Relaxed crystal structures

BeCN2 (Pna21), relaxed in HSEsol:
{"group": "Pna2_1", "cell": {"a": 4.352, "b": 5.243, "c": 4.197}, "sites": [["Be", "4a", 0.0854, 0.625, 0.989], ["C", "4a", 0.0679, 0.1253, -0.0097], ["N", "4a", 0.0583, 0.1025, 0.3439], ["N", "4a", 0.1084, 0.6485, 0.3886]]}

LiSi3CN3 (Cmc21), relaxed in HSE06:
{"group": "Cmc2_1", "cell": {"a": 6.043, "b": 10.472, "c": 4.874}, "sites": [["Li", "4a", 0, 0.0829, 0], ["Si", "4a", 0, 0.5882, -0.0235], ["Si", "8b", 0.2612, 0.3331, -0.0049], ["C", "4a", 0, 0.5846, 0.3606], ["N", "4a", 0, 0.095, 0.4141], ["N", "8b", 0.2292, 0.3239, 0.3574]]}

ZnCN2 (I-4m2), relaxed in HSE06:
{"group": "I-4m2", "cell": {"a": 3.399, "c": 9.212}, "sites": [["Zn", "2a", 0, 0, 0], ["C", "2c", 0, 0.5, 0.25], ["N", "4f", 0, 0.5, 0.1176]]}

BeCN2 (I-4m2), relaxed in HSE06:
{"group": "I-4m2", "cell": {"a": 2.977, "c": 8.536}, "sites": [["Be", "2a", 0, 0, 0], ["C", "2c", 0, 0.5, 0.25], ["N", "4f", 0, 0.5, 0.1075]]}

Be2Si3CN4 (P21), relaxed in HSE06:
{"group": "P2_1", "cell": {"a": 14.543, "b": 4.749, "c": 8.72, "beta": 120.03}, "sites": [["Be", "2a", 0.0653, -0.0006, 0.2216], ["Si", "2a", 0.2627, 0.0013, 0.211], ["Si", "2a", 0.4631, 0.0023, 0.2099], ["Si", "2a", 0.6646, 0.0015, 0.212], ["Si", "2a", 0.8674, 0.0006, 0.2224], ["Be", "2a", 0.0651, 0, 0.554], ["Si", "2a", 0.2611, -0.0137, 0.5594], ["Si", "2a", 0.4681, -0.0131, 0.5642], ["Si", "2a", 0.6716, -0.0136, 0.5648], ["Si", "2a", 0.874, 0.001, 0.5595], ["Si", "2a", 0.0662, -0.0006, 0.8884], ["Be", "2a", 0.265, -0.0004, 0.8874], ["Be", "2a", 0.4664, 0.0006, 0.8898], ["Be", "2a", 0.6693, 0.0009, 0.8937], ["Be", "2a", 0.8685, -0.0007, 0.8923], ["N", "2a", 0.064, 0.3791, 0.2216], ["N", "2a", 0.2635, 0.372, 0.215], ["N", "2a", 0.4646, 0.3729, 0.2149], ["N", "2a", 0.6679, 0.3724, 0.2194], ["N", "2a", 0.8688, 0.3728, 0.2211], ["N", "2a", 0.066, 0.3801, 0.5579], ["C", "2a", 0.2627, 0.3721, 0.5574], ["C", "2a", 0.4675, 0.3722, 0.56], ["C", "2a", 0.6714, 0.3717, 0.5602], ["N", "2a", 0.8707, 0.3716, 0.5561], ["N", "2a", 0.0675, 0.3711, 0.8863], ["N", "2a", 0.2649, 0.38, 0.888], ["N", "2a", 0.4671, 0.3799, 0.8924], ["N", "2a", 0.6681, 0.3803, 0.8934], ["N", "2a", 0.8684, 0.3788, 0.8944]]}

Be7Si11C4N14 (Pmc21), relaxed in HSE06:
{"group": "Pmc2_1", "cell": {"a": 8.755, "b": 15.142, "c": 4.76}, "sites": [["Si", "4c", 0.1752, 0.0588, -0.013], ["Be", "2b", 0.5, 0.0572, 0.0023], ["Si", "2a", 0, 0.2294, 0.0025], ["Be", "4c", 0.3368, 0.2239, 0.0019], ["Si", "4c", 0.1744, 0.3884, 0.0031], ["Si", "2b", 0.5, 0.3905, 0.0017], ["Si", "2a", 0, 0.5602, -0.0124], ["Be", "4c", 0.3346, 0.5553, 0.0013], ["Si", "2b", 0.5, 0.719, 0.0026], ["Be", "4c", 0.1699, 0.7204, 0.0024], ["Si", "2a", 0, 0.8825, -0.013], ["Si", "4c", 0.3408, 0.8847, 0.0019], ["C", "4c", 0.1725, 0.0579, 0.3714], ["N", "2b", 0.5, 0.0581, 0.3809], ["N", "2a", 0, 0.227, 0.3729], ["N", "4c", 0.3384, 0.2247, 0.3828], ["N", "4c", 0.1692, 0.3888, 0.3736], ["N", "2b", 0.5, 0.3888, 0.3728], ["C", "2a", 0, 0.5563, 0.374], ["N", "4c", 0.3365, 0.5561, 0.3813], ["N", "2b", 0.5, 0.718, 0.3741], ["N", "4c", 0.1681, 0.72, 0.3822], ["C", "2a", 0, 0.8839, 0.3714], ["N", "4c", 0.3387, 0.886, 0.3721]]}

Be2Si3CN4 (F222), relaxed in HSE06:
{"group": "F222", "cell": {"a": 12.281, "b": 20.573, "c": 4.115}, "sites": [["Si", "4a", 0, 0, 0], ["Be", "8e", 0.6675, 0, 0], ["Be", "8f", 0, 0.5987, 0], ["Be", "8f", 0, 0.1986, 0], ["Si", "16k", 0.1637, 0.0972, -0.0096], ["Si", "16k", 0.1599, 0.1993, 0.4981], ["N", "16k", 0.0823, 0.0487, 0.2426], ["N", "16k", 0.0816, 0.1483, 0.7474], ["N", "8j", 0.0797, 0.25, 0.25], ["N", "8i", 0.25, 0.5491, 0.25], ["C", "8i", 0.25, 0.1479, 0.25], ["C", "4d", 0.25, 0.25, 0.75]]}
